Relaxed structures from a DFT study of interstitial O in amorphous In-Ga oxide (In:Ga = 3:1)

They can include metastable forms and reference structures, such as a clean host or a free molecule. Learned potentials proposed many of the starting structures, and made any amorphous part.

A periodic cell (Ga18In54O109), relaxed in r2SCAN:
181
Lattice="13.2457 0 0 0 13.2457 0 0 0 13.2457" pbc="T T T"
O 10.114 4.927 0.049
In 3.697 8.257 0.049
O 5.598 11.828 0.031
O 8.205 6.837 0.191
In 13.082 11.324 0.247
O 1.894 11.32 0.276
O 6.525 1.182 0.397
O 3.509 0.223 0.517
In 12.13 4.994 0.548
In 12.887 1.683 0.673
Ga 7.183 8.322 0.653
O 11.458 10.029 0.729
O 3.471 6.156 0.885
O 6.418 3.758 1.008
In 8.221 4.937 0.99
O 11.837 13.112 1.017
O 3.541 3.241 1.107
In 9.707 0.489 1.214
O 8.993 2.528 1.438
O 0.995 5.149 1.448
In 12.213 8.175 1.71
In 9.425 10.207 1.707
In 5.29 13.122 1.69
O 8.568 12.147 1.788
O 1.002 8.484 1.885
O 1.086 1.104 2.047
Ga 7.186 2.297 2
O 12.213 3.325 1.96
In 4.677 4.795 2.033
O 3.812 8.874 2.016
In 2.14 12.504 1.975
O 7.479 9.441 2.109
O 11.806 6.168 2.315
O 6.277 7.284 2.285
O 6.543 5.861 2.392
In 2.088 6.841 2.54
O 0.273 11.467 2.491
In 2.772 2.226 2.707
O 10.321 8.415 2.761
O 9.331 4.946 2.933
O 5.614 11.555 3.046
O 6.651 0.861 3.088
Ga 0.161 4.405 3.121
Ga 4.449 10.157 3.106
O 3.587 0.404 3.214
O 10.413 0.917 3.241
In 10.403 3.043 3.216
In 11.95 12.67 3.175
Ga 10.288 6.541 3.369
O 10.605 11.072 3.471
O 3.651 5.93 3.617
O 2.888 11.128 3.551
O 7.106 3.336 3.676
O 4.299 3.361 3.679
In 1.11 9.881 3.651
In 7.57 12.147 3.66
In 7.045 8.517 3.928
O 1.535 3.27 3.969
O 0.875 5.858 4.043
O 12.618 8.699 4.081
In 7.552 5.258 4.249
O 8.629 7.145 4.297
Ga 10.977 9.474 4.259
O 12.273 3.571 4.408
In 5.657 2.197 4.749
O 5.111 9.283 4.675
O 7.853 10.312 4.675
O 2.105 8.395 4.801
O 12.52 0.348 4.96
O 11.071 6.309 5.136
In 4.005 7.429 5.062
In 3.372 12.652 5.089
In 2.985 4.39 5.153
O 6.071 6.744 5.208
O 9.816 2.926 5.301
In 0.414 2.129 5.409
In 0.064 7.093 5.436
O 5.254 0.268 5.529
O 0.87 10.914 5.602
O 8.538 12.863 5.562
In 10.439 0.875 5.901
O 10.3 9.235 5.929
O 1.941 0.683 6.082
In 11.464 4.335 6.092
O 8.16 5.342 6.315
O 2.854 6.083 6.312
In 9.495 7.272 6.251
O 4.343 3.2 6.38
In 8.836 10.78 6.4
O 6.826 2.413 6.585
O 3.467 11.193 6.633
In 0.061 12.476 6.624
In 1.995 9.504 6.729
In 6.868 0.176 6.792
O 1.591 3.403 6.75
In 5.237 10.027 6.788
O 12.094 2.16 6.869
Ga 6.753 6.463 6.92
O 11.158 12.314 6.935
O 0.266 8.395 7.013
In 8.67 3.353 7.082
O 12.948 5.588 7.05
O 3.942 8.409 7.078
O 6.83 11.209 7.3
O 7.679 7.992 7.366
In 2.996 1.991 7.623
Ga 5.794 3.622 7.718
O 9.437 1.475 7.765
O 5.512 5.508 7.835
O 10.434 4.296 7.885
Ga 0.974 4.6 8.024
In 3.687 6.54 8.152
O 10.346 7.386 8.173
In 11.985 8.684 8.313
O 4.084 0.4 8.441
O 9.401 10.401 8.365
O 0.946 12.506 8.526
Ga 10.73 11.649 8.614
In 3.086 11.893 8.682
O 6.847 0.215 8.819
In 11.261 2.386 8.789
O 7.483 3.871 8.764
O 4.804 2.787 8.985
O 4.748 10.457 8.999
O 12.17 10.57 9.028
O 2.419 5.169 9.052
In 11.502 5.732 9.064
O 2.127 9.806 9.059
O 12.893 4.137 9.28
In 8.669 8.393 9.27
O 2.006 2.333 9.554
In 6.53 11.44 9.556
O 12.742 7.299 9.679
O 10.329 13.037 9.732
In 8.544 0.988 9.816
Ga 5.213 1.091 9.87
O 4.386 7.539 9.868
Ga 3.723 9.242 10.001
O 9.627 2.743 10.178
Ga 8.405 4.647 10.155
O 7.797 6.567 10.25
In 0.606 10.86 10.249
In 0.962 0.603 10.302
O 12.414 1.612 10.279
In 3.541 3.854 10.319
O 7.47 9.733 10.347
O 10.133 5.32 10.564
O 2.284 12.191 10.698
O 5.132 12.662 10.824
O 10.105 8.48 10.882
O 6.841 1.488 11.001
In 0.283 3.408 11.135
In 5.918 6.723 11.115
O 7.838 12.252 11.248
O 5.169 4.814 11.327
O 4.381 2.107 11.416
Ga 11.022 12.872 11.44
In 0.171 7.467 11.598
Ga 8.541 10.576 11.636
O 12.809 12.365 11.562
O 13.059 9.599 11.743
O 3.593 9.728 11.747
O 10.346 11.1 11.705
O 8.002 4.072 11.941
O 2.245 3.994 11.97
O 0.089 5.416 12.125
In 9.744 6.748 12.052
Ga 11.172 9.432 12.12
In 6.149 3.083 12.227
In 9.956 3.052 12.203
Ga 6.477 13.125 12.202
O 1.023 1.556 12.286
O 2.084 7.234 12.309
In 3.658 11.773 12.311
O 9.995 0.864 12.407
O 12.012 3.089 12.61
O 5.737 7.989 12.747
In 2.931 2.02 12.841
O 11.623 7.577 12.907
Ga 1.992 5.482 13.057
O 8.601 9.492 13.091

A periodic cell (Ga18In54O109), relaxed in HSE06:
181
Lattice="13.2457 0 0 0 13.2457 0 0 0 13.2457" pbc="T T T"
O 10.12 4.902 0.028
O 5.564 11.841 0.024
In 3.705 8.249 0.055
O 8.231 6.82 0.195
In 13.064 11.349 0.261
O 1.864 11.355 0.281
O 6.51 1.182 0.384
O 3.5 0.227 0.523
In 12.125 4.97 0.568
Ga 7.193 8.298 0.65
In 12.897 1.681 0.67
O 11.466 10.031 0.715
O 3.46 6.15 0.897
O 6.434 3.76 0.996
In 8.235 4.921 0.98
O 11.856 13.122 1.038
O 3.541 3.238 1.121
In 9.72 0.488 1.234
O 8.989 2.51 1.463
O 0.997 5.132 1.468
In 12.205 8.18 1.698
In 9.421 10.204 1.699
In 5.28 13.128 1.678
O 8.588 12.148 1.808
O 0.982 8.467 1.924
O 1.108 1.127 2.025
Ga 7.181 2.299 1.999
O 12.217 3.32 1.969
In 4.669 4.797 2.037
O 3.813 8.906 1.991
In 2.13 12.515 1.984
O 7.502 9.407 2.109
O 11.783 6.186 2.282
O 6.297 7.261 2.284
O 6.53 5.861 2.389
In 2.062 6.819 2.545
O 0.279 11.479 2.515
In 2.778 2.23 2.718
O 10.333 8.42 2.755
O 9.336 4.939 2.922
O 5.608 11.56 3.021
O 6.637 0.862 3.074
Ga 0.177 4.385 3.136
Ga 4.437 10.168 3.105
O 3.568 0.406 3.22
O 10.438 0.921 3.235
In 10.411 3.034 3.225
In 11.953 12.669 3.194
Ga 10.287 6.543 3.363
O 10.62 11.069 3.447
O 3.634 5.934 3.615
O 2.88 11.139 3.562
In 7.552 12.148 3.65
O 7.093 3.342 3.676
O 4.303 3.364 3.687
In 1.105 9.883 3.668
In 7.043 8.511 3.922
O 1.55 3.268 3.99
O 0.845 5.867 4.042
O 12.614 8.712 4.112
In 7.56 5.261 4.227
Ga 10.971 9.48 4.249
O 8.631 7.141 4.291
O 12.281 3.563 4.415
O 5.102 9.282 4.665
O 7.809 10.32 4.662
In 5.666 2.207 4.756
O 2.107 8.405 4.812
O 12.535 0.357 4.967
O 11.067 6.303 5.132
In 4.002 7.433 5.051
In 3.373 12.666 5.092
In 3.01 4.38 5.166
O 6.078 6.761 5.2
O 9.834 2.908 5.303
In 0.424 2.134 5.428
In 0.046 7.099 5.434
O 5.254 0.282 5.525
O 0.857 10.903 5.626
O 8.526 12.847 5.572
In 10.457 0.881 5.926
O 10.244 9.246 5.89
O 1.946 0.686 6.087
In 11.481 4.334 6.092
In 9.511 7.28 6.243
O 8.162 5.324 6.282
O 2.909 6.073 6.302
O 4.354 3.186 6.386
In 8.776 10.756 6.39
O 6.837 2.409 6.59
O 3.446 11.209 6.636
In 0.083 12.483 6.626
In 1.987 9.501 6.731
In 6.86 0.166 6.783
O 1.606 3.401 6.761
In 5.193 10.04 6.779
O 12.105 2.183 6.873
Ga 6.772 6.449 6.897
O 12.961 5.579 7.041
O 0.277 8.373 7.026
O 11.207 12.364 6.961
In 8.682 3.355 7.071
O 3.928 8.417 7.076
O 6.788 11.193 7.288
O 7.723 7.952 7.369
In 3.008 1.993 7.628
Ga 5.809 3.616 7.726
O 9.456 1.493 7.765
O 5.531 5.505 7.818
O 10.448 4.299 7.873
Ga 0.984 4.602 8.03
In 3.714 6.536 8.142
O 10.383 7.406 8.159
O 9.39 10.421 8.33
In 12.036 8.666 8.355
O 4.076 0.402 8.451
O 0.947 12.515 8.534
Ga 10.726 11.649 8.596
In 3.075 11.901 8.691
O 6.864 0.192 8.804
In 11.271 2.395 8.785
O 7.506 3.879 8.753
O 4.816 2.788 8.993
O 2.45 5.164 9.033
O 4.728 10.47 9.007
O 12.157 10.562 9.031
In 11.492 5.729 9.061
O 2.114 9.825 9.07
O 12.909 4.169 9.298
In 8.681 8.385 9.264
O 2.03 2.331 9.548
In 6.516 11.439 9.555
O 12.739 7.269 9.708
O 10.306 13.019 9.74
In 8.541 0.998 9.788
Ga 5.207 1.092 9.874
O 4.372 7.549 9.86
Ga 3.706 9.254 10.007
O 9.655 2.715 10.177
Ga 8.374 4.685 10.158
O 7.758 6.573 10.235
In 0.975 0.623 10.299
O 12.451 1.643 10.251
In 3.543 3.85 10.322
O 7.482 9.738 10.31
In 0.588 10.885 10.251
O 10.104 5.345 10.542
O 2.269 12.2 10.706
O 5.123 12.667 10.819
O 10.086 8.47 10.891
O 6.839 1.482 10.981
In 0.281 3.418 11.145
In 5.891 6.723 11.102
O 5.179 4.808 11.309
O 7.81 12.23 11.258
O 4.385 2.116 11.43
Ga 10.987 12.845 11.446
In 0.175 7.463 11.614
Ga 8.522 10.56 11.631
O 12.78 12.365 11.571
O 13.053 9.589 11.71
O 10.325 11.082 11.709
O 3.599 9.726 11.759
O 8.011 4.05 11.925
O 2.244 4.004 11.966
In 9.767 6.742 12.063
Ga 11.179 9.433 12.105
In 9.967 3.035 12.184
In 6.16 3.076 12.217
O 0.086 5.417 12.165
Ga 6.461 13.121 12.196
O 1.035 1.573 12.281
O 2.074 7.236 12.338
In 3.636 11.772 12.318
O 10.011 0.857 12.437
O 12.017 3.078 12.615
O 5.738 7.955 12.75
In 2.937 2.026 12.851
O 11.624 7.593 12.896
Ga 1.984 5.479 13.07
O 8.581 9.493 13.093

A periodic cell (Ga18In54O109, charge -1, net moment 1 μB), relaxed in r2SCAN:
181
Lattice="13.2457 0 0 0 13.2457 0 0 0 13.2457" pbc="T T T"
In 3.685 8.257 0.037
O 5.596 11.805 -0.001
O 10.037 4.963 0.086
O 8.051 6.857 0.104
In 13.084 11.336 0.257
O 1.885 11.385 0.278
O 6.564 1.142 0.382
O 3.54 0.244 0.514
In 12.073 4.976 0.554
In 12.891 1.692 0.684
Ga 7.072 8.357 0.689
O 11.475 10.022 0.713
O 3.474 6.184 0.895
O 6.444 3.708 0.992
O 11.852 13.12 1.045
O 3.599 3.327 1.098
In 8.153 5.031 1.074
In 9.715 0.45 1.221
O 9.042 2.482 1.397
O 0.999 5.142 1.453
In 12.215 8.137 1.694
In 9.493 10.185 1.66
In 5.317 13.102 1.668
O 8.59 12.105 1.789
O 0.976 8.473 1.886
O 3.595 9.048 1.943
O 1.159 1.173 2.008
Ga 7.23 2.267 1.987
O 12.222 3.316 1.971
In 2.156 12.549 1.985
In 4.804 4.926 2.057
O 5.749 7.74 2.146
O 7.706 9.316 2.166
O 11.835 6.132 2.329
O 6.692 5.793 2.472
In 2.076 6.836 2.539
O 0.289 11.487 2.497
In 2.857 2.292 2.697
O 10.384 8.374 2.771
O 9.402 4.909 2.969
O 5.635 11.491 2.965
O 6.682 0.801 3.056
Ga 0.171 4.41 3.121
Ga 4.412 10.154 3.102
O 3.624 0.447 3.221
In 10.412 3.016 3.226
In 11.947 12.652 3.202
O 10.409 0.894 3.274
Ga 10.314 6.52 3.397
O 10.614 11.05 3.474
O 3.637 5.942 3.626
In 1.123 9.889 3.642
O 2.883 11.182 3.575
In 7.572 12.066 3.649
O 7.249 3.208 3.707
O 4.394 3.41 3.683
In 6.961 8.413 3.86
O 1.579 3.281 3.97
O 0.876 5.863 4.05
O 12.647 8.706 4.12
In 7.587 5.194 4.236
O 8.639 7.127 4.3
Ga 10.997 9.453 4.259
O 12.303 3.565 4.419
In 5.704 2.162 4.72
O 5.04 9.296 4.672
O 7.709 10.249 4.724
O 2.096 8.403 4.806
O 12.553 0.362 4.952
In 3.985 7.436 5.073
In 3.386 12.678 5.094
In 3.026 4.392 5.156
O 11.091 6.301 5.161
O 6.053 6.778 5.211
O 9.853 2.913 5.322
In 0.438 2.143 5.407
O 5.295 0.237 5.509
In 0.08 7.094 5.452
O 0.861 10.916 5.608
O 8.555 12.809 5.561
In 10.455 0.863 5.903
O 10.29 9.232 5.918
O 1.954 0.692 6.088
In 11.484 4.323 6.107
In 9.491 7.27 6.239
O 8.14 5.319 6.304
O 2.854 6.08 6.322
O 4.355 3.178 6.377
In 8.782 10.716 6.39
O 6.833 2.396 6.583
O 3.461 11.212 6.637
In 0.093 12.499 6.625
In 1.989 9.518 6.736
In 6.902 0.164 6.787
O 1.604 3.411 6.755
In 5.227 10.036 6.752
O 12.118 2.156 6.886
Ga 6.749 6.463 6.902
O 11.208 12.339 6.938
O 0.277 8.385 7.039
In 8.676 3.34 7.075
O 12.956 5.583 7.065
O 3.93 8.42 7.088
O 6.812 11.204 7.319
O 7.689 7.982 7.362
In 3.003 1.999 7.629
Ga 5.801 3.613 7.712
O 9.441 1.465 7.767
O 5.513 5.502 7.818
O 10.433 4.287 7.894
Ga 0.977 4.593 8.039
In 3.694 6.544 8.157
O 10.351 7.381 8.162
In 11.985 8.683 8.321
O 9.419 10.392 8.341
O 4.092 0.407 8.437
O 0.955 12.519 8.534
Ga 10.739 11.649 8.588
In 3.091 11.901 8.689
O 6.852 0.22 8.812
In 11.258 2.377 8.801
O 7.49 3.857 8.753
O 4.806 2.801 8.992
O 4.733 10.459 9.001
O 12.171 10.569 9.038
O 2.42 5.176 9.059
In 11.494 5.729 9.075
O 2.117 9.816 9.053
O 12.891 4.137 9.293
In 8.668 8.382 9.259
O 2.011 2.34 9.546
In 6.516 11.443 9.543
O 12.735 7.293 9.687
O 10.335 13.029 9.72
In 8.544 0.981 9.824
Ga 5.212 1.103 9.869
O 4.384 7.54 9.869
Ga 3.713 9.242 9.999
Ga 8.415 4.627 10.146
O 9.634 2.73 10.209
O 7.796 6.559 10.224
In 0.975 0.62 10.307
O 12.419 1.609 10.289
In 3.533 3.861 10.33
O 7.472 9.74 10.308
In 0.612 10.861 10.257
O 10.127 5.329 10.574
O 2.282 12.208 10.702
O 5.125 12.669 10.812
O 10.091 8.473 10.877
O 6.828 1.494 10.993
In 5.934 6.732 11.127
In 0.24 3.414 11.163
O 7.837 12.255 11.219
O 5.156 4.831 11.335
O 4.365 2.114 11.425
Ga 11.018 12.858 11.429
In 0.151 7.443 11.609
Ga 8.529 10.571 11.615
O 12.806 12.361 11.57
O 13.06 9.584 11.738
O 3.499 9.738 11.733
O 10.342 11.087 11.697
O 7.981 4.069 11.909
O 2.224 4.004 11.973
O 0.039 5.397 12.145
In 9.67 6.754 12.054
Ga 11.177 9.425 12.097
In 6.138 3.088 12.228
Ga 6.478 13.117 12.185
O 1.022 1.584 12.291
In 9.872 3.031 12.277
O 2.059 7.21 12.317
In 3.651 11.776 12.31
O 9.985 0.824 12.409
O 11.947 3.075 12.629
O 5.694 8.101 12.647
In 2.931 2.058 12.88
O 11.586 7.574 12.904
Ga 2.005 5.471 13.085
O 8.536 9.517 13.074

A periodic cell (Ga18In54O109, charge -1, net moment 1 μB), relaxed in HSE06:
181
Lattice="13.2457 0 0 0 13.2457 0 0 0 13.2457" pbc="T T T"
In 3.696 8.251 0.049
O 10.04 4.929 0.071
O 8.113 6.854 0.134
O 1.854 11.415 0.279
In 13.065 11.362 0.273
O 6.551 1.132 0.366
O 3.528 0.247 0.518
In 12.067 4.949 0.574
In 12.902 1.69 0.681
Ga 7.102 8.34 0.685
O 11.476 10.026 0.697
O 3.468 6.178 0.909
O 6.457 3.698 0.969
O 3.591 3.319 1.114
In 8.156 5.018 1.069
O 11.87 13.13 1.065
In 9.73 0.452 1.243
O 9.037 2.461 1.422
O 1.005 5.126 1.473
In 5.307 13.105 1.65
In 12.208 8.14 1.677
In 9.49 10.189 1.659
O 8.611 12.11 1.815
O 0.955 8.456 1.931
O 3.605 9.071 1.923
O 1.17 1.184 1.994
Ga 7.224 2.264 1.983
O 12.228 3.309 1.98
In 2.146 12.555 1.99
In 4.795 4.918 2.063
O 5.779 7.725 2.161
O 7.731 9.287 2.171
O 11.813 6.149 2.297
O 6.683 5.766 2.459
In 2.058 6.816 2.544
O 0.292 11.494 2.517
In 2.855 2.289 2.707
O 10.404 8.38 2.769
O 5.624 11.5 2.944
O 6.661 0.801 3.04
O 9.41 4.902 2.961
Ga 0.19 4.389 3.135
Ga 4.396 10.168 3.101
O 3.6 0.444 3.223
In 10.42 3.011 3.232
In 11.957 12.657 3.22
O 10.437 0.9 3.272
Ga 10.316 6.522 3.392
O 10.642 11.049 3.45
O 3.626 5.944 3.627
O 2.87 11.191 3.586
In 7.548 12.076 3.639
O 7.234 3.209 3.704
O 4.39 3.405 3.691
In 1.113 9.889 3.661
In 6.971 8.423 3.868
O 1.592 3.276 3.99
O 0.85 5.869 4.049
In 7.598 5.194 4.21
O 12.646 8.719 4.168
O 8.645 7.122 4.296
Ga 10.996 9.461 4.253
O 12.313 3.556 4.425
In 5.711 2.174 4.727
O 5.029 9.306 4.665
O 7.684 10.269 4.708
O 2.1 8.413 4.816
O 12.567 0.368 4.965
In 3.986 7.443 5.061
In 3.382 12.691 5.094
In 3.047 4.384 5.164
O 11.088 6.295 5.159
O 6.059 6.812 5.207
O 9.869 2.899 5.322
In 0.446 2.148 5.428
O 5.286 0.256 5.506
In 0.07 7.097 5.454
O 0.847 10.905 5.635
O 8.539 12.803 5.569
In 10.472 0.872 5.925
O 10.236 9.246 5.881
O 1.958 0.696 6.095
In 11.497 4.322 6.104
In 9.509 7.281 6.232
O 8.134 5.295 6.267
O 2.904 6.073 6.309
O 4.365 3.172 6.383
In 8.738 10.711 6.38
O 6.842 2.391 6.59
O 3.441 11.229 6.64
In 0.105 12.501 6.631
In 1.983 9.515 6.738
In 5.183 10.05 6.742
In 6.886 0.155 6.777
O 1.617 3.409 6.766
O 12.126 2.177 6.892
Ga 6.767 6.449 6.877
O 11.237 12.377 6.959
In 8.685 3.341 7.065
O 12.967 5.572 7.056
O 0.299 8.357 7.057
O 3.915 8.43 7.087
O 6.772 11.189 7.304
O 7.734 7.937 7.367
In 3.017 2.003 7.629
Ga 5.813 3.611 7.717
O 9.46 1.483 7.766
O 5.528 5.502 7.8
O 10.445 4.29 7.881
Ga 0.985 4.593 8.046
In 3.715 6.541 8.143
O 10.388 7.403 8.151
O 9.399 10.415 8.312
O 4.082 0.408 8.444
In 12.041 8.661 8.362
O 0.952 12.529 8.542
Ga 10.73 11.646 8.575
O 7.511 3.872 8.74
In 3.079 11.909 8.696
O 6.87 0.197 8.795
In 11.265 2.384 8.8
O 4.819 2.8 8.996
O 2.449 5.171 9.039
O 4.713 10.473 9.008
O 12.159 10.56 9.033
In 11.484 5.723 9.068
O 2.102 9.838 9.064
O 12.907 4.167 9.313
In 8.68 8.375 9.255
O 2.038 2.339 9.537
In 6.504 11.44 9.536
O 12.73 7.26 9.716
O 10.318 13.013 9.726
In 8.543 0.988 9.796
Ga 5.206 1.102 9.871
O 4.363 7.553 9.856
Ga 3.694 9.255 10.002
Ga 8.377 4.675 10.146
O 9.662 2.696 10.209
O 7.754 6.569 10.214
In 0.99 0.641 10.302
O 12.458 1.641 10.261
In 3.533 3.856 10.329
O 7.479 9.742 10.276
In 0.59 10.889 10.257
O 10.096 5.352 10.549
O 2.266 12.216 10.707
O 5.116 12.673 10.804
O 10.067 8.463 10.893
O 6.827 1.488 10.969
In 5.898 6.734 11.102
In 0.238 3.424 11.176
O 7.812 12.237 11.22
O 5.165 4.825 11.309
O 4.369 2.125 11.435
Ga 10.983 12.831 11.436
In 0.158 7.436 11.624
Ga 8.509 10.558 11.607
O 12.775 12.358 11.58
O 13.052 9.572 11.699
O 3.521 9.733 11.746
O 10.32 11.068 11.693
O 7.989 4.051 11.887
O 2.225 4.015 11.968
In 9.702 6.741 12.068
Ga 11.183 9.425 12.08
In 6.15 3.083 12.21
O 0.037 5.396 12.185
Ga 6.463 13.11 12.174
O 1.034 1.601 12.288
In 9.88 3.014 12.254
In 3.63 11.773 12.315
O 9.999 0.815 12.438
O 2.049 7.213 12.351
O 11.951 3.062 12.635
O 5.702 8.045 12.668
In 2.939 2.063 12.886
O 11.592 7.587 12.893
Ga 1.999 5.467 13.1
O 8.506 9.537 13.083
O 5.562 11.814 13.233

A periodic cell (Ga18In54O109, charge -1, net moment 1 μB), relaxed in r2SCAN:
181
Lattice="13.2457 0 0 0 13.2457 0 0 0 13.2457" pbc="T T T"
O 10.007 4.978 0.094
O 8.183 6.956 0.08
In 3.637 8.269 0.053
O 6.496 1.24 0.344
In 13.07 11.346 0.252
O 1.891 11.36 0.298
Ga 7.165 8.46 0.365
O 3.5 0.276 0.484
In 12.035 5.001 0.635
In 12.854 1.73 0.725
O 11.43 10.06 0.727
O 3.453 6.185 0.928
O 6.455 3.824 0.996
O 11.859 13.131 0.992
In 9.681 0.389 1.123
O 3.623 3.332 1.105
In 8.109 5.176 1.106
O 9.026 2.467 1.303
O 0.983 5.098 1.497
In 12.205 8.248 1.704
In 5.275 13.164 1.651
In 9.298 10.152 1.786
O 8.496 12.091 1.777
Ga 7.228 2.32 1.928
O 1.015 8.512 1.904
O 1.153 1.236 1.989
O 3.922 8.831 2.024
In 2.113 12.593 1.962
O 12.163 3.35 2.081
In 4.806 4.941 2.086
O 7.339 9.105 2.063
O 11.777 6.267 2.298
O 6.604 6.024 2.518
In 2.032 6.817 2.543
O 0.26 11.525 2.484
In 2.856 2.326 2.714
O 10.278 8.462 2.761
O 5.62 11.557 2.943
O 6.642 0.87 3.008
O 9.395 4.952 2.953
O 10.321 0.861 3.121
Ga 4.417 10.21 3.068
O 3.571 0.45 3.185
In 10.297 2.961 3.218
Ga 0.173 4.355 3.208
In 11.886 12.667 3.154
Ga 10.26 6.601 3.365
O 10.549 11.085 3.465
O 2.857 11.177 3.525
O 7.32 3.229 3.64
O 4.415 3.435 3.689
O 3.619 5.987 3.659
In 1.068 9.967 3.68
In 7.515 12.198 3.667
O 1.573 3.268 4.016
In 6.94 8.464 3.958
O 0.831 5.874 4.059
O 12.598 8.77 4.059
In 7.57 5.227 4.223
O 8.585 7.168 4.313
Ga 10.952 9.508 4.268
O 12.309 3.587 4.581
O 7.864 10.284 4.556
In 5.772 2.217 4.733
O 5.014 9.395 4.665
O 2.002 8.468 4.846
O 12.462 0.371 4.886
O 11.155 6.503 5.082
In 3.883 7.528 5.09
In 3.332 12.705 5.073
In 3.014 4.425 5.171
O 9.924 2.715 5.323
O 5.958 7.042 5.274
O 5.26 0.236 5.421
In 0.079 7.148 5.449
In 0.367 2.142 5.501
O 8.471 12.836 5.549
O 0.792 11.032 5.643
O 10.26 9.26 5.92
In 10.424 0.741 5.966
In 11.239 4.558 5.994
O 9.034 5.207 6.037
O 1.957 0.737 6.082
O 6.891 4.787 6.202
O 2.779 6.122 6.321
In 9.462 7.337 6.26
In 8.816 10.794 6.339
O 4.365 3.243 6.365
O 6.827 2.236 6.622
O 3.406 11.263 6.645
In 13.2 12.618 6.696
In 6.777 0.113 6.803
O 1.575 3.425 6.773
In 1.893 9.622 6.773
In 5.139 10.062 6.77
O 11.015 12.108 6.85
Ga 6.52 6.488 6.949
In 8.666 3.256 7.034
O 12.33 1.484 7.145
O 12.863 5.577 7.104
O 0.242 8.402 7.06
O 3.815 8.48 7.104
O 6.791 11.155 7.259
O 7.678 7.831 7.407
In 3.03 2.024 7.596
Ga 5.83 3.731 7.645
O 9.435 1.417 7.793
O 10.569 4.045 7.884
Ga 0.905 4.565 8.053
O 5.361 5.636 8.08
In 3.517 6.619 8.195
O 10.35 7.342 8.185
O 9.309 10.326 8.342
O 4.141 0.425 8.38
In 11.99 8.606 8.41
Ga 10.663 11.541 8.596
O 0.92 12.496 8.573
O 7.529 3.949 8.68
In 3.072 11.964 8.694
O 6.859 0.157 8.827
In 11.264 2.231 8.823
O 4.838 2.848 8.943
In 11.49 5.625 9.021
O 4.704 10.488 9.008
O 12.136 10.525 9.035
O 2.316 5.187 9.088
O 2.082 9.84 9.081
O 12.881 4.006 9.34
In 8.643 8.374 9.285
O 2.019 2.306 9.516
In 6.502 11.431 9.559
O 12.731 7.18 9.72
O 10.322 12.981 9.658
In 8.538 0.945 9.844
Ga 5.221 1.142 9.835
O 4.268 7.588 9.909
Ga 3.666 9.301 10.028
Ga 8.411 4.611 10.136
O 9.611 2.709 10.233
In 0.584 10.891 10.243
In 0.971 0.643 10.32
In 3.51 3.861 10.282
O 7.786 6.581 10.259
O 12.286 1.432 10.433
O 7.478 9.771 10.38
O 10.124 5.307 10.531
O 2.301 12.237 10.703
O 5.112 12.7 10.798
O 10.078 8.516 10.899
O 6.805 1.542 10.962
In 5.861 6.699 11.006
O 7.839 12.33 11.219
In 0.206 3.45 11.251
O 5.088 4.836 11.34
Ga 11.168 13.049 11.314
O 4.338 2.135 11.394
In 0.132 7.443 11.634
Ga 8.621 10.688 11.571
O 10.414 11.159 11.649
O 12.876 12.346 11.575
O 13.065 9.584 11.725
O 3.551 9.766 11.781
O 7.943 4.109 11.89
O 2.22 4.032 11.965
In 9.759 6.729 12.01
Ga 11.181 9.48 12.107
In 6.105 3.131 12.223
O 0.021 5.405 12.222
Ga 6.447 13.175 12.16
O 0.99 1.643 12.296
In 9.808 3.037 12.317
In 3.643 11.821 12.31
O 9.982 0.831 12.351
O 2.036 7.216 12.352
O 11.906 3.103 12.695
O 5.661 7.948 12.69
In 2.918 2.101 12.87
O 11.593 7.615 12.904
Ga 1.986 5.468 13.115
O 8.504 9.693 13.095
O 5.591 11.869 13.24
